Relaxed structures from a DFT study of one Ti atom on free-standing monolayer 1H-MoS2 with three empty S columns about one ring

They can include metastable forms and reference structures, such as a clean host or a free molecule. Learned potentials proposed many of the starting structures, and made any amorphous part.

A slab (Mo27S48Ti, net moment 2 μB), relaxed in r2SCAN+rVV10:
76
Lattice="14.2758 8.2421 0 -14.2758 8.2421 0 0 0 17" pbc="T T F"
S -3.125 3.708 6.856
S 9.512 9.129 6.863
S 7.896 11.921 6.948
S -2.96 14.725 6.88
S 0.033 3.336 6.957
S 3.139 3.555 7.005
S -1.547 6.336 6.989
S 1.592 6.31 7.01
S -4.772 6.439 6.957
S 4.769 6.388 6.996
S 8.007 6.425 6.984
S -8.02 6.454 6.989
S -11.4 6.596 6.96
S 0.013 9.13 6.993
S 3.154 9.145 6.993
S -9.623 9.171 6.987
S -6.353 9.181 6.986
S -3.145 9.158 6.982
S 6.323 9.164 6.972
S -7.913 11.914 6.997
S -4.691 11.931 6.986
S -1.505 11.97 6.983
S 1.531 11.99 6.974
S 4.674 11.961 6.992
Mo -3.204 1.863 8.344
Mo -1.238 15.406 8.334
Mo 0.258 1.567 8.515
Mo -1.542 4.43 8.493
Mo 1.557 4.431 8.55
Mo -7.978 4.606 8.516
Mo -4.751 4.58 8.468
Mo 4.762 4.552 8.549
Mo -6.373 7.34 8.524
Mo -3.156 7.299 8.522
Mo 0.017 7.272 8.542
Mo 6.381 7.331 8.53
Mo -9.65 7.375 8.546
Mo 9.674 7.373 8.473
Mo -11.221 9.991 8.544
Mo -7.952 10.082 8.541
Mo -4.731 10.087 8.538
Mo -1.556 10.082 8.535
Mo 1.571 10.09 8.537
Mo 4.734 10.095 8.533
Mo 7.95 10.071 8.486
Mo -6.287 12.837 8.534
Mo -3.079 12.896 8.51
Mo 3.06 12.917 8.541
Mo 0.012 12.981 8.512
Mo 3.173 7.291 8.55
Mo -12.786 7.513 8.57
S -3.143 3.571 10.001
S -6.344 3.674 10.03
S 8.055 6.456 10.047
S 9.656 9.173 10.029
S -0.009 3.269 10.121
S 3.137 3.554 10.097
S -1.567 6.3 10.054
S 1.58 6.314 10.091
S -8.001 6.44 10.065
S -4.763 6.389 10.056
S 4.787 6.398 10.095
S -11.345 6.565 10.144
Ti 12.462 8.938 10.077
S -3.144 9.145 10.083
S 0.01 9.134 10.087
S -9.619 9.174 10.094
S -6.347 9.167 10.085
S 3.159 9.159 10.09
S 6.367 9.179 10.065
S -7.898 11.916 10.089
S -4.676 11.951 10.075
S -1.504 11.994 10.063
S 1.515 11.998 10.079
S 4.693 11.961 10.07
S -2.793 14.842 10.054

A slab (Mo27S48Ti, net moment 2 μB), relaxed in r2SCAN+rVV10:
76
Lattice="14.2758 8.2421 0 -14.2758 8.2421 0 0 0 17" pbc="T T F"
S 0.036 3.445 6.881
S -6.382 3.69 6.948
S -3.156 3.685 6.864
S 9.496 9.099 6.856
S 3.151 3.565 6.984
S -1.567 6.342 6.985
S 1.59 6.343 6.986
S -4.781 6.43 6.972
S 4.765 6.391 6.982
S 8.008 6.418 6.988
S -8.027 6.46 6.992
S -0.005 9.142 6.997
S -9.624 9.168 6.973
S -6.349 9.185 6.993
S -3.155 9.165 6.996
S 3.141 9.158 6.986
S 6.307 9.159 6.957
S -7.907 11.913 6.993
S -4.676 11.955 7.01
S -1.515 11.993 7.005
S 1.515 11.995 6.987
S 4.67 11.966 6.988
S -2.881 14.792 6.956
S 2.858 14.822 6.958
Mo 0.309 1.614 8.337
Mo 11.056 10.088 8.346
Mo -1.555 4.424 8.474
Mo 1.561 4.464 8.511
Mo -7.984 4.61 8.516
Mo -4.753 4.568 8.486
Mo 4.759 4.553 8.535
Mo -6.382 7.341 8.533
Mo -3.164 7.297 8.531
Mo 0.008 7.273 8.534
Mo 3.168 7.3 8.538
Mo 6.37 7.33 8.522
Mo -9.663 7.38 8.541
Mo 9.661 7.367 8.493
Mo -11.241 9.988 8.512
Mo -7.959 10.083 8.537
Mo -1.567 10.089 8.549
Mo 1.562 10.092 8.541
Mo 4.726 10.096 8.524
Mo 7.927 10.071 8.468
Mo -6.296 12.838 8.542
Mo -3.066 12.924 8.549
Mo 3.058 12.916 8.546
Mo 0.007 12.97 8.544
Mo -1.236 15.484 8.512
Mo -4.734 10.096 8.55
Mo 1.374 15.567 8.568
S -3.122 3.538 10.029
S -1.57 6.285 10.048
S 9.604 9.183 10.001
S 7.916 11.904 10.03
Ti -1.515 1.221 10.078
S 0.019 3.243 10.055
S 3.13 3.551 10.063
S 1.581 6.32 10.075
S -8.018 6.444 10.07
S -4.772 6.385 10.065
S 4.777 6.397 10.083
S 8.029 6.454 10.055
S 11.434 6.621 10.119
S -3.153 9.145 10.095
S 0.001 9.129 10.089
S -9.639 9.178 10.079
S -6.359 9.173 10.089
S 3.156 9.16 10.084
S 6.355 9.178 10.056
S -7.912 11.913 10.086
S -4.685 11.963 10.091
S -1.515 11.996 10.096
S 1.515 11.99 10.094
S 4.691 11.956 10.065
S 2.912 14.79 10.144

A slab (Mo27S48Ti, net moment 2 μB), relaxed in r2SCAN+rVV10:
76
Lattice="14.2758 8.2421 0 -14.2758 8.2421 0 0 0 17" pbc="T T F"
S -11.277 6.553 6.881
S 0.003 9.114 6.947
S -1.65 11.918 6.856
S 1.612 11.91 6.864
S -0.012 3.308 6.958
S -3.132 3.558 6.987
S 3.126 3.567 6.974
S 6.362 3.682 6.993
S -1.58 6.306 6.988
S 1.579 6.304 6.992
S -7.989 6.45 6.987
S -4.777 6.385 6.986
S 4.778 6.395 6.993
S 8.014 6.459 7.01
S 11.368 6.594 6.955
S -3.192 9.126 6.957
S 3.177 9.13 6.971
S -9.615 9.19 6.984
S -6.36 9.174 6.983
S 6.358 9.171 6.996
S 9.627 9.177 7.005
S 7.913 11.91 6.997
S -4.715 11.969 6.988
S 4.707 11.957 6.984
Mo -12.727 7.703 8.337
Mo -0.013 12.775 8.344
Mo -3.041 1.765 8.543
Mo 3.027 1.758 8.512
Mo -1.563 4.434 8.545
Mo 1.558 4.428 8.541
Mo -7.975 4.614 8.534
Mo -4.757 4.55 8.541
Mo 4.751 4.551 8.537
Mo 7.968 4.614 8.542
Mo -6.372 7.337 8.538
Mo -3.171 7.289 8.524
Mo -0.002 7.266 8.516
Mo 3.165 7.288 8.533
Mo -9.632 7.364 8.511
Mo 9.659 7.368 8.549
Mo 12.789 7.674 8.511
Mo -7.955 10.089 8.536
Mo -4.745 10.095 8.522
Mo -1.592 10.073 8.467
Mo 1.578 10.086 8.485
Mo 4.736 10.096 8.53
Mo 7.952 10.084 8.549
Mo -3.067 12.927 8.493
Mo 3.052 12.928 8.473
Mo -0.107 1.651 8.569
Mo 6.375 7.338 8.55
S -0.011 9.147 10.03
S -1.522 11.97 10.001
S 1.502 12.012 10.028
S 4.655 11.983 10.047
S -0.013 3.371 10.144
S 3.127 3.55 10.08
S -3.136 3.56 10.094
S -6.372 3.68 10.089
S 6.359 3.677 10.086
S -1.578 6.329 10.065
S 1.57 6.321 10.07
S -4.767 6.397 10.085
S 4.763 6.393 10.089
S 8.016 6.447 10.091
S -8.014 6.453 10.075
S -11.461 6.637 10.055
S -9.637 9.179 10.063
S -6.349 9.182 10.083
S -3.152 9.158 10.056
S 3.142 9.16 10.065
S 6.341 9.182 10.094
S 9.63 9.176 10.096
S -4.673 11.97 10.054
Ti 0.296 14.565 10.078
S -2.826 14.836 10.119

A slab (Mo27S48Ti, net moment 2 μB), relaxed in r2SCAN+rVV10:
76
Lattice="14.2758 8.2421 0 -14.2758 8.2421 0 0 0 17" pbc="T T F"
S 3.13 3.711 6.856
S -9.509 9.132 6.864
S -7.892 11.924 6.948
S 2.962 14.73 6.881
S -0.027 3.341 6.957
S -3.134 3.559 7.005
S -6.359 3.675 6.997
S -1.587 6.314 7.01
S 1.552 6.34 6.989
S -8.003 6.429 6.985
S -4.764 6.392 6.996
S 4.776 6.443 6.957
S 8.025 6.457 6.988
S 11.404 6.598 6.958
S -3.15 9.148 6.993
S -0.008 9.133 6.993
S -6.319 9.167 6.972
S 3.15 9.162 6.982
S 6.357 9.185 6.986
S 9.628 9.175 6.986
S 4.696 11.935 6.987
S -4.67 11.964 6.992
S -1.526 11.993 6.974
S 1.51 11.973 6.984
Mo 3.206 1.866 8.346
Mo 1.239 15.41 8.336
Mo -0.253 1.57 8.513
Mo -1.553 4.435 8.55
Mo 1.547 4.434 8.494
Mo -4.758 4.555 8.549
Mo 4.756 4.584 8.468
Mo 7.982 4.61 8.516
Mo -6.377 7.334 8.53
Mo -0.012 7.276 8.542
Mo 3.161 7.303 8.522
Mo 6.378 7.343 8.524
Mo -9.67 7.377 8.474
Mo 9.655 7.378 8.545
Mo 11.226 9.994 8.544
Mo -7.946 10.074 8.485
Mo -4.73 10.099 8.533
Mo -1.566 10.093 8.537
Mo 1.561 10.086 8.535
Mo 4.735 10.091 8.538
Mo 7.957 10.086 8.541
Mo 6.292 12.841 8.534
Mo -3.056 12.92 8.541
Mo 3.082 12.9 8.511
Mo -0.008 12.983 8.512
Mo -3.168 7.294 8.55
Mo 12.792 7.511 8.568
S 3.148 3.575 10.001
S 6.349 3.677 10.03
S -8.05 6.46 10.047
S -9.652 9.177 10.029
S 0.013 3.272 10.119
S -3.132 3.557 10.096
S -1.576 6.318 10.091
S 1.572 6.304 10.055
S -4.782 6.401 10.095
S 4.768 6.392 10.056
S 8.006 6.444 10.065
S 11.35 6.567 10.144
Ti -12.465 8.943 10.078
S -0.005 9.138 10.087
S 3.149 9.149 10.083
S -6.362 9.182 10.065
S -3.155 9.162 10.089
S 6.352 9.171 10.085
S 9.624 9.177 10.094
S 7.903 11.919 10.089
S -4.689 11.964 10.07
S -1.511 12.001 10.079
S 1.508 11.997 10.063
S 4.68 11.955 10.075
S 2.796 14.847 10.055

A slab (Mo27S48Ti), relaxed in r2SCAN+rVV10:
76
Lattice="14.2758 8.2421 0 -14.2758 8.2421 0 0 0 17" pbc="T T F"
S 3.143 3.656 6.93
S -11.181 6.468 6.856
S 0.006 3.379 6.955
S -3.132 3.531 7.023
S -1.582 6.299 7.035
S 1.57 6.321 7.029
S -7.986 6.426 7.035
S -4.763 6.37 7.033
S 4.779 6.424 6.995
S 8.008 6.437 7.013
S -6.33 9.143 7.014
S -3.156 9.116 7.021
S -0.007 9.104 7.019
S 3.157 9.144 7.01
S -9.545 9.162 6.967
S 6.358 9.175 7.015
S 9.626 9.153 7.002
S -7.894 11.911 6.991
S -4.7 11.919 7.012
S -1.565 11.946 6.973
S 1.487 11.948 6.987
S 4.689 11.925 7.017
S 7.913 11.907 7.03
S -2.946 14.761 6.956
Ti 1.267 15.38 8.174
Mo -0.251 1.56 8.43
Mo 3.17 1.867 8.521
Mo 4.775 4.578 8.524
Mo -9.634 7.383 8.537
Mo 12.757 7.367 8.527
Mo 11.242 9.954 8.549
Mo -7.93 10.077 8.546
Mo -0.078 12.923 8.509
Mo 3.043 12.895 8.51
Mo -1.544 4.411 8.555
Mo 1.582 4.432 8.555
Mo -4.75 4.529 8.579
Mo -6.367 7.315 8.579
Mo -3.163 7.267 8.582
Mo -0.005 7.251 8.575
Mo 3.168 7.292 8.56
Mo 6.38 7.334 8.556
Mo 9.638 7.352 8.56
Mo -4.735 10.067 8.566
Mo -1.575 10.064 8.561
Mo 1.56 10.069 8.554
Mo 4.735 10.081 8.566
Mo 7.96 10.071 8.567
Mo -6.296 12.835 8.55
Mo 6.288 12.832 8.573
Mo -3.091 12.87 8.554
Mo -12.654 8.808 9.903
S -11.483 6.631 10.04
S 0.03 3.216 10.105
S -3.11 3.513 10.109
S 3.185 3.619 10.099
S 6.367 3.679 10.086
S -1.569 6.28 10.116
S 1.581 6.304 10.105
S -8.032 6.438 10.103
S -4.766 6.368 10.132
S 4.78 6.397 10.1
S 8.007 6.431 10.099
S -3.151 9.134 10.12
S -0.003 9.121 10.109
S 3.149 9.146 10.112
S -9.577 9.18 10.114
S -6.347 9.164 10.117
S 6.355 9.166 10.114
S 9.64 9.153 10.11
S -4.701 11.931 10.102
S 7.905 11.899 10.119
S -1.539 11.972 10.106
S 1.48 11.986 10.066
S 4.648 11.958 10.091
S -2.934 14.755 10.144

A slab (Mo27S48Ti, net moment 2 μB), relaxed in r2SCAN+rVV10:
76
Lattice="14.2758 8.2421 0 -14.2758 8.2421 0 0 0 17" pbc="T T F"
S -1.591 11.943 6.933
S 3.085 14.699 6.859
S 0.019 3.428 6.952
S -3.116 3.584 7.002
S 3.151 3.635 6.974
S -6.356 3.687 7.033
S 6.389 3.705 7.021
S -1.571 6.341 7.012
S -4.769 6.401 7.017
S 1.605 6.364 7.011
S 4.806 6.427 7.023
S -7.984 6.471 7.021
S 8.032 6.474 7.039
S 11.353 6.56 6.955
S -3.175 9.143 6.996
S 0.015 9.132 6.991
S -9.603 9.231 6.989
S -6.341 9.188 7.013
S 3.195 9.161 7.015
S 6.379 9.191 7.037
S 9.65 9.2 7.026
S 1.572 11.934 6.967
S -4.688 11.975 7.03
S 4.719 11.954 7.038
Ti -12.689 7.703 8.173
Mo 12.802 7.703 8.424
Mo -3.001 1.787 8.549
Mo -0.004 1.766 8.522
Mo 3.046 1.858 8.51
Mo 0.013 7.287 8.549
Mo -9.648 7.41 8.514
Mo -1.577 10.068 8.524
Mo 1.585 10.078 8.546
Mo -0.027 12.811 8.523
Mo 3.066 12.901 8.538
Mo -1.549 4.473 8.559
Mo 1.585 4.494 8.553
Mo -7.969 4.632 8.576
Mo -4.743 4.566 8.569
Mo 4.775 4.584 8.562
Mo 7.996 4.631 8.577
Mo -3.162 7.302 8.557
Mo 3.192 7.318 8.567
Mo -6.364 7.354 8.569
Mo 6.403 7.357 8.585
Mo 9.688 7.385 8.56
Mo -7.939 10.108 8.557
Mo -4.73 10.105 8.562
Mo 4.759 10.107 8.582
Mo 7.979 10.102 8.583
Mo -3.045 12.907 8.555
Mo 0.311 14.807 9.905
S -11.493 6.636 10.042
S 0.029 3.415 10.141
S -3.106 3.573 10.112
S 3.139 3.599 10.106
S -6.351 3.699 10.123
S 6.377 3.694 10.112
S -1.566 6.345 10.099
S -4.76 6.408 10.116
S 1.593 6.357 10.101
S 4.791 6.413 10.122
S -8.034 6.489 10.095
S 8.055 6.47 10.119
S -0.001 9.139 10.086
S -9.641 9.218 10.068
S -6.345 9.195 10.115
S -3.149 9.155 10.101
S 3.167 9.165 10.118
S 6.378 9.195 10.135
S 9.68 9.19 10.112
S -1.54 11.923 10.099
S 1.54 11.949 10.115
S -4.666 11.973 10.106
S 4.685 11.987 10.105
S -2.758 14.857 10.104
